Crystal record: ZrIn2Ga (P4/mmm)

ZrIn2Ga was modelled from ZrZn2Ga (P4/mmm; itself a constructed crystal) by replacing Zn by In.

The geometry is from r2SCAN (our DFT code, 500 eV cutoff) under symmetry constraints. Values from PBEsol (our DFT code) follow a separate relaxation.

Computing times, on virtual CPUs of a shared AMD EPYC server
Method | k-points | One run
r2SCAN (our DFT code) | 10×10×10 | 53 s on 1 CPU
PBEsol (our DFT code) | 10×10×10 | 28 s on 1 CPU
TPSS (VASP) | 10×10×10 | not given
HSE06 (our DFT code) | 8×8×8 | 37 s on 4 CPUs
HSE12s (our DFT code) | 8×8×8 | 56 s on 4 CPUs
One run is the wall time to compute the 4-atom cell from scratch, at fixed geometry with those k-points, plus any analysis of its bands, orbitals and charges, which differs between methods.

The plasma energy is the unscreened one, from the bands' slopes on the Fermi surface, which was sampled on a fine grid of its own, and not on the k-mesh. It is not the plasmon's energy, which is shifted by transitions between bands. Among metals that have been measured, Drude fits to optical data mostly come within 10% of such values for simple and noble metals. They are up to about 40% lower for transition metals and their compounds, and lower still for strongly correlated ones. The mean over directions is a root mean square. The resistivity is only the part that phonons cause in a perfect, ordered crystal, by the Boltzmann equation with harmonic phonons and no thermal expansion. In tests, half of 74 compounds measured 1.1 to 2 times r2SCAN's value, or 1.2 to 2.1 times PBEsol's, in part from their defects. A quarter measured more, carbides often several times as much, and a few about a third less than was computed. The mean over directions is the inverse of the mean conductivity, and is near a polycrystal's value.

The crystal is tetragonal (P4/mmm). Its primitive cell in extended XYZ format, in Å:
4
Lattice="4.1974 0 0 0 4.1974 0 0 0 4.6935" pbc="T T T"
In 0 2.099 2.347
In 2.099 0 2.347
Ga 2.099 2.099 0
Zr 0 0 0

Formation energy (eV/atom): r2SCAN gives −0.330, PBEsol gives −0.324
Volume per atom (Å³): r2SCAN gives 20.67, PBEsol gives 20.16
Resistivity from phonons at 300 K (mean over directions), in μΩ cm: r2SCAN gives 21.4, PBEsol gives 18.0
Drude plasma energy (mean over directions), in eV: r2SCAN gives 5.48, PBEsol gives 5.42

It has no band gap in r2SCAN. It has none in HSE06 or HSE12s either.

At 0 K, r2SCAN finds no imaginary vibration in a supercell of 108 atoms.